Relaxed structures from a DFT study of interstitial H near the interface of amorphous HfO2 on amorphous InGaZnO4

They can include metastable forms and reference structures, such as a clean host or a free molecule. Learned potentials proposed many of the starting structures, and made any amorphous part.

A periodic cell (Ga40HHf80In40O320Zn40, charge -1), relaxed in HSE06:
521
Lattice="11 11 0 -11 11 0 0 0 26.3517" pbc="T T T"
O -4.952 8.436 0.121
O 6.056 8.393 0.13
O -3.091 12.082 0.053
O 7.921 12.085 0.054
In 1.738 9.294 0.237
In -9.304 9.349 0.258
O 4.378 5.682 0.395
O 4.334 16.764 0.437
O -5.816 11.112 0.479
O 5.207 11.078 0.48
Ga 0.822 4.31 0.7
O 3.441 8.242 0.661
O -7.585 8.318 0.669
Ga 0.857 15.33 0.723
O -0.655 5.554 0.825
In -1.384 2.062 0.942
In -1.422 13.118 0.917
O -0.611 16.621 0.869
Zn 5.223 13.023 1.02
Zn -5.762 13.052 1.039
O 0.245 7.904 1.146
O 0.146 18.995 1.142
O -3.33 9.816 1.528
O 7.671 9.792 1.505
Zn 6.941 7.434 1.606
Zn -4.056 7.466 1.583
O -3.834 5.404 1.674
O -3.828 16.396 1.689
In 4.858 9.543 1.806
In -6.167 9.594 1.822
O 0.69 2.787 1.948
In -1.294 9.506 1.866
O 0.762 10.237 1.863
O -10.259 10.304 1.888
In -9.098 12.039 1.948
In 1.88 12.002 1.918
In -1.314 20.517 1.918
O 1.825 5.325 1.964
O 0.781 13.821 1.982
O 1.813 16.367 1.998
In 3.663 6.542 2.147
Zn -3.717 11.627 2.08
Zn 7.268 11.596 2.07
Ga -2.01 5.494 2.178
O 3.635 13.122 2.216
O -7.356 13.162 2.238
Ga -2.009 16.486 2.183
In 3.606 17.619 2.209
O -2.236 7.431 2.273
O -4.365 13.447 2.358
O 6.591 13.4 2.405
O -2.266 18.417 2.358
Ga 0.698 6.747 2.516
Ga 0.615 17.772 2.47
O -1.799 3.65 2.616
O -1.73 14.658 2.598
O 9.25 11.842 2.694
O -1.718 11.874 2.672
O 5.309 7.735 2.812
O -5.672 7.76 2.773
O 3.223 10.407 2.802
Zn 2.984 3.81 2.913
O -7.79 10.466 2.866
Zn 2.957 14.762 2.901
Zn 6.194 15.208 2.931
Zn -4.75 15.223 3.076
O 1.958 18.834 3.099
O 2.067 7.743 3.2
O 5.859 10.825 3.402
O -5.158 10.867 3.382
O 4.495 4.928 3.476
O 4.491 15.894 3.46
O -0.55 5.906 3.604
Ga -9.361 9.622 3.584
Ga 1.689 9.569 3.579
O -0.566 16.913 3.635
Zn 4.239 11.902 3.711
In 0.047 3.806 3.755
Zn -6.745 11.971 3.777
In 0.114 14.847 3.777
O -0.704 9.237 3.915
Zn 8.149 13.44 3.882
Zn -2.773 13.459 3.868
O -0.743 20.257 3.959
O 1.247 11.546 4.092
O -9.8 11.62 4.125
O 1.923 3.946 4.543
O -3.377 5.972 4.523
In -1.921 7.57 4.498
In -1.962 18.528 4.535
In -0.784 11.319 4.58
In 10.177 11.329 4.629
O 1.995 14.991 4.587
O -3.517 16.88 4.577
In -5.25 7.188 4.74
In 5.752 7.185 4.769
Ga -4.175 10.361 4.819
O -3.743 8.626 4.939
Ga 6.831 10.376 4.868
O 3.635 17.841 4.926
O 7.263 8.645 4.951
O -4.146 14.246 5
O 6.746 14.272 5.043
O -0.876 2.657 5.184
O -2.792 11.585 5.226
O -0.757 13.597 5.159
O 3.788 6.605 5.343
O 8.166 11.661 5.263
O -8.956 9.434 5.429
O 2.101 9.381 5.424
O 3.744 12.638 5.411
O -7.253 12.776 5.457
In 3.609 15.852 5.549
In 3.464 4.577 5.714
Ga -3.787 4.817 5.894
In -8.99 11.627 6.106
In 2.022 11.563 6.099
Zn 5.423 13.146 6.077
Ga -3.966 15.771 6.05
Ga 2.968 19.016 6.128
Ga 2.976 7.971 6.212
Zn -5.538 13.285 6.181
O -5.403 5.63 6.296
O -5.033 11.046 6.298
O 5.984 11.091 6.358
H 6.293 6.465 6.471
O -1.151 7.495 6.459
O -0.023 10.713 6.483
O -1.129 18.458 6.458
O -0.053 21.729 6.521
O -6.275 8.45 6.703
O 4.675 8.585 6.753
Zn 0.324 8.776 6.782
Zn 0.332 19.775 6.775
Ga -0.423 3.075 6.929
Ga -0.329 14.008 6.909
O -5.693 15.305 6.855
Ga -3.229 11.852 7.06
Ga 7.732 11.969 7.12
O -2.761 4.91 7.418
O 1.736 7.479 7.443
Ga -6.137 10.131 7.443
O 0.05 15.731 7.403
O -2.708 15.847 7.42
O 1.775 18.402 7.358
O -0.043 4.787 7.463
Ga 4.828 10.227 7.513
O 0.958 1.943 7.554
Ga -1.341 6.117 7.613
O 1.028 12.892 7.595
O 3.277 15.503 7.565
Ga -1.283 17.039 7.572
O 2.864 4.362 7.723
Zn -5.469 6.965 7.738
O -7.878 10.688 7.688
O -1.74 13.099 7.734
O 6.453 13.241 7.722
O -1.834 2.182 7.783
Zn 5.554 7.165 7.757
O 3.083 10.744 7.777
O -4.401 13.082 7.764
O -2.499 10.505 8.07
O 8.472 10.614 8.118
Zn 1.712 16.587 8.079
Zn 1.578 5.723 8.265
In -0.592 11.366 8.44
In 10.429 11.432 8.462
O -3.835 7.27 8.711
Ga -6.388 15.389 8.723
Zn 2.138 2.805 8.844
O 7.19 7.341 8.755
O 0.546 9.542 8.849
O 0.573 20.517 8.829
In -3.239 3.463 8.934
In -3.086 14.34 8.936
O -5.257 10.347 9.01
O 4.514 6.272 9.12
O 5.738 10.429 9.071
Zn 2.044 13.18 9.174
In -3.474 9.182 9.293
In 7.571 9.237 9.324
Ga 2.334 9.923 9.314
Ga -8.649 10.018 9.254
Ga 4.167 15.53 9.268
O 4.476 17.437 9.258
O -0.756 17.63 9.311
O -0.832 6.713 9.359
Zn -5.43 12.319 9.435
O -6.908 13.678 9.366
Zn 5.488 12.396 9.483
O 3.926 13.668 9.561
O 3.686 8.837 9.944
O -4.727 15.435 9.901
O -7.405 8.895 10.003
O 6.062 15.49 10.014
Ga -0.11 19.294 10.044
Ga -0.157 8.369 10.113
O 2.386 16.369 10.102
O 2.101 5.678 10.185
O -8.915 11.42 10.324
O 2.173 11.404 10.341
O -3.774 12.884 10.341
O 7.149 12.976 10.312
O -0.881 11.904 10.408
O 10.05 11.919 10.42
In 6.361 6.518 10.511
Ga 3.207 7.097 10.485
Ga 3.125 18.129 10.539
O -2.082 3.988 10.638
In -4.72 6.608 10.563
O -1.89 14.907 10.594
O -1.711 19.987 10.622
O 1.417 2.889 10.674
O -1.783 9.069 10.652
Ga -1.442 5.707 10.803
Ga -1.353 16.653 10.777
O 1.38 13.711 10.962
O 1.381 8.119 11.077
O -4.574 8.773 11.105
O 6.492 8.776 11.117
Ga -6.144 9.84 11.105
Ga 4.916 9.818 11.103
O 1.363 18.866 11.072
O -6.045 11.667 11.243
O 5.038 11.643 11.34
In -2.609 11.615 11.421
In 8.292 11.692 11.398
In -7.711 12.879 11.357
Zn -10.39 11.553 11.542
Ga 1.666 4.468 11.556
O -2.88 6.46 11.642
Zn 0.654 11.598 11.588
In 3.391 12.825 11.594
Ga 1.705 15.377 11.629
O -2.811 17.383 11.611
Zn -4.242 14.278 11.682
Zn 6.775 14.399 11.703
O 4.593 6.692 11.784
O -0.088 5.185 11.921
O -6.496 6.727 11.872
O 0.021 16.205 11.914
O 3.433 3.929 12.073
O 3.492 14.906 12.155
In -1.173 3.26 12.488
In -1.14 14.226 12.48
In -2.415 19.435 12.543
In -2.434 8.455 12.591
O 0.212 9.979 12.621
O 0.264 20.933 12.592
Ga 4.451 5.185 12.814
O -6.797 9.421 12.797
O 4.209 9.366 12.771
Ga 1.03 8.361 12.947
O -3.041 13.154 12.922
O 7.919 13.186 12.917
Ga 4.439 16.229 12.901
O 8.091 10.512 13.035
Ga 1.035 19.314 12.957
O -0.208 1.587 13.147
O -2.966 10.499 13.071
O -4.834 15.486 13.097
O -8.362 12.089 13.228
O -0.208 12.577 13.226
O 6.166 15.543 13.171
O -0.627 7.486 13.34
O 1.979 6.723 13.429
O 2.663 12.014 13.355
O -0.62 18.467 13.359
O 1.155 3.931 13.546
Zn 5.535 8.245 13.473
Zn -5.481 8.31 13.508
O 2.008 17.712 13.457
O 1.193 14.919 13.603
Zn -3.277 5.815 13.731
Zn -3.25 16.765 13.659
O 7.231 7.608 13.819
O -3.794 7.654 13.876
O -1.641 4.626 14.009
Zn -0.712 10.746 14.032
Zn 10.275 10.75 13.958
O -1.596 15.603 13.987
Hf 0.217 5.734 14.105
Zn -7.777 10.399 14.092
Hf 0.236 16.725 14.124
Zn 3.292 10.31 14.15
Hf 1.46 2.15 14.417
Hf 1.447 13.132 14.476
O 4.257 5.537 14.641
Hf 7.432 11.99 14.647
O 1.843 8.871 14.737
Hf -3.564 11.98 14.651
O 4.244 16.529 14.727
O 1.84 19.872 14.744
O -5.323 13.273 15.089
O 5.667 13.274 15.104
Hf 2.979 7.147 15.232
O -6.282 8.22 15.346
O 4.715 8.211 15.315
Hf 2.985 18.168 15.268
O -2.028 10.9 15.438
O 8.98 10.92 15.401
Hf -5.355 15.253 15.378
Hf 5.654 15.254 15.419
O -10.318 11.342 15.491
O 0.683 11.325 15.546
O -3.663 16.177 15.618
O -3.673 5.216 15.694
O -4.909 10.844 15.741
O 6.099 10.843 15.731
O -2.53 13.367 15.734
O 8.457 13.383 15.721
O 1.655 5.671 15.808
O -8.101 13.646 15.818
O 1.65 16.685 15.828
O 0.127 2.82 15.909
O -0.788 6.032 15.902
O 2.897 13.625 15.863
O -0.795 17.021 15.907
O -7.665 10.778 16.014
O 0.135 13.797 15.956
O 3.372 10.731 16.063
Hf -1.818 4.298 16.19
Hf -1.826 15.291 16.181
Hf -6.471 12.273 16.519
Hf 4.528 12.269 16.541
Hf -0.965 1.191 16.568
Hf -0.977 12.178 16.605
Hf 1.325 9.737 16.721
Hf -9.681 9.757 16.695
Hf -5.147 9.045 16.784
Hf 5.829 9.047 16.77
O -3.47 8.059 16.947
O 7.506 8.058 16.933
O 2.406 7.862 17.123
O -0.187 8.273 17.138
O 2.405 18.875 17.139
O -0.191 19.272 17.125
O -5.613 15.311 17.32
Hf 1.766 3.363 17.447
Hf 0.604 6.418 17.428
O 5.382 15.296 17.356
Hf 0.595 17.421 17.433
Hf 1.763 14.357 17.486
O -0.12 4.348 17.644
O -0.122 15.348 17.655
O -0.518 10.611 17.84
O 10.494 10.619 17.798
O -5.895 7.422 17.926
O 5.09 7.426 17.917
O -2.703 15.644 17.943
O -2.689 4.633 17.963
O -5.147 12.483 18.044
Hf -1.948 8.768 18.148
O 5.855 12.484 18.055
Hf -1.955 19.767 18.125
Hf -4.252 6.116 18.167
O -7.524 13.299 18.243
Hf -4.259 17.126 18.161
O -1.663 1.983 18.291
O -8.722 10.277 18.333
O -1.671 12.982 18.321
O 3.473 13.285 18.276
O 2.265 10.272 18.358
O 2.099 5.157 18.537
O -5.894 9.935 18.517
O 5.106 9.935 18.52
O 1.04 1.98 18.616
O -3.039 10.407 18.579
O 7.964 10.41 18.555
O 2.099 16.156 18.551
O 1.033 12.987 18.666
Hf -7.454 8.516 19.013
Hf 3.546 8.512 19.016
Hf -5.78 14.225 19.139
O -2.875 7.198 19.215
Hf 5.22 14.223 19.169
O -2.874 18.203 19.201
Hf -1.172 3.772 19.293
O -0.407 6.152 19.311
Hf -1.173 14.779 19.3
O -0.414 17.147 19.317
Hf 9.678 11.409 19.63
O -5.161 5.301 19.713
O 1.673 7.784 19.692
Hf -4.687 11.262 19.75
Hf 6.316 11.259 19.746
Hf -1.328 11.415 19.663
Hf -8.446 11.852 19.667
Hf 2.561 11.851 19.693
O -5.169 16.306 19.695
O 1.668 18.783 19.688
O -1.015 8.976 19.983
O -1.012 19.995 19.951
O -4.167 13.515 20.176
O 6.842 13.525 20.188
Hf 1.376 5.774 20.357
O -6.449 12.279 20.363
O 4.563 12.28 20.382
Hf 1.374 16.78 20.365
O -2.359 4.776 20.529
O -2.378 15.776 20.518
O -8.005 9.935 20.609
O 2.997 9.932 20.623
O -10.467 11.178 20.595
O 0.526 11.179 20.624
O -1.276 2.189 20.728
O 0.419 4.042 20.713
O -6.743 7.607 20.663
O 4.264 7.606 20.659
O 0.414 15.046 20.723
O -1.293 13.205 20.762
O -6.828 14.832 20.778
O 4.174 14.835 20.807
Hf -1.744 6.684 20.911
O -2.894 11.179 20.938
O 8.11 11.169 20.916
Hf -1.745 17.676 20.905
Hf 0.801 9.13 21.042
Hf 0.798 20.134 21.028
O -5.009 9.928 21.446
O 5.991 9.921 21.439
O -8.731 13.005 21.375
O 2.276 13.007 21.395
Hf 4.668 5.722 21.584
Hf 4.665 16.733 21.6
O 0.161 7.028 21.743
Hf -3.467 14.553 21.745
O 0.156 18.035 21.737
Hf -3.47 3.578 21.752
Hf 0.38 2.244 21.87
O -3.07 7.83 21.883
Hf 0.384 13.247 21.879
O -3.076 18.826 21.865
O 2.543 5.932 21.969
O 2.54 16.934 21.978
O -4.502 5.229 22.297
Hf -6.815 9.238 22.253
Hf 4.188 9.226 22.253
Hf -6.875 13.332 22.306
Hf 4.13 13.339 22.334
O -4.494 16.216 22.276
Hf -3.096 9.781 22.403
Hf 7.898 9.775 22.382
O 2.082 8.685 22.606
O -0.919 9.557 22.584
O 2.076 19.697 22.597
O -0.926 20.55 22.561
O -2.069 5.611 22.849
O -6.959 11.241 22.847
O -2.057 16.613 22.839
O 4.049 11.227 22.85
O -4.837 13.436 22.884
O 6.172 13.447 22.9
O -5.917 7.406 23.092
O 5.08 7.383 23.083
O -2.241 2.861 23.2
O 4.142 4.284 23.192
O -2.276 13.884 23.243
O 4.139 15.289 23.223
O 0.596 0.816 23.445
Hf 1.533 6.955 23.437
Hf 1.533 17.969 23.437
O 0.42 3.395 23.52
O 0.599 11.822 23.461
O 0.403 14.393 23.533
Hf -3.759 6.738 23.576
Hf -3.749 17.723 23.557
O -2.477 11.111 24.027
O 8.511 11.115 24.002
O -3.75 8.782 24.123
O 7.223 8.773 24.104
Hf -1.311 4.414 24.32
O -7.747 13.13 24.297
O 3.245 13.103 24.303
Hf -1.324 15.429 24.343
Hf -0.593 10.412 24.384
Hf 10.396 10.401 24.363
O -7.031 9.291 24.5
O 3.983 9.266 24.505
Hf 7.365 12.977 24.543
O 0.093 6.019 24.579
O -4.871 11.321 24.587
O 6.126 11.331 24.592
Hf -3.674 13 24.572
O 0.097 17.027 24.576
O 2.956 6.334 24.686
O 2.95 17.368 24.69
O -5.126 5.879 24.905
O 0.624 8.623 24.902
Hf 4.13 11.239 24.876
Hf -6.866 11.257 24.881
O -5.092 16.856 24.881
O 0.626 19.638 24.898
Hf 1.19 2.043 24.997
Hf 1.198 13.067 25.003
Hf 3.954 4.328 25.15
O -2.504 6.406 25.236
Hf 3.976 15.387 25.187
O -2.486 17.379 25.222
Hf 4.589 7.41 25.294
Hf -6.433 7.454 25.328
O -2.839 3.665 25.471
O -2.815 14.652 25.547
O -5.477 14.075 25.744
Hf -3.712 10.04 25.8
Hf 7.278 10.023 25.786
O 5.504 14.116 25.794
Hf -0.838 18.288 25.84
O -0.18 0.749 25.92
O -0.316 3.283 25.91
Hf -0.832 7.26 25.869
O -1.675 9.247 25.917
O -0.181 11.796 25.936
O -0.29 14.334 25.937
O -1.709 20.238 25.855
O 2.208 3.689 25.988
O 2.232 14.709 25.994
O -8.611 11.393 26.133
O 2.391 11.354 26.128
Zn -4.214 4.785 26.242
Zn -4.249 15.764 26.273
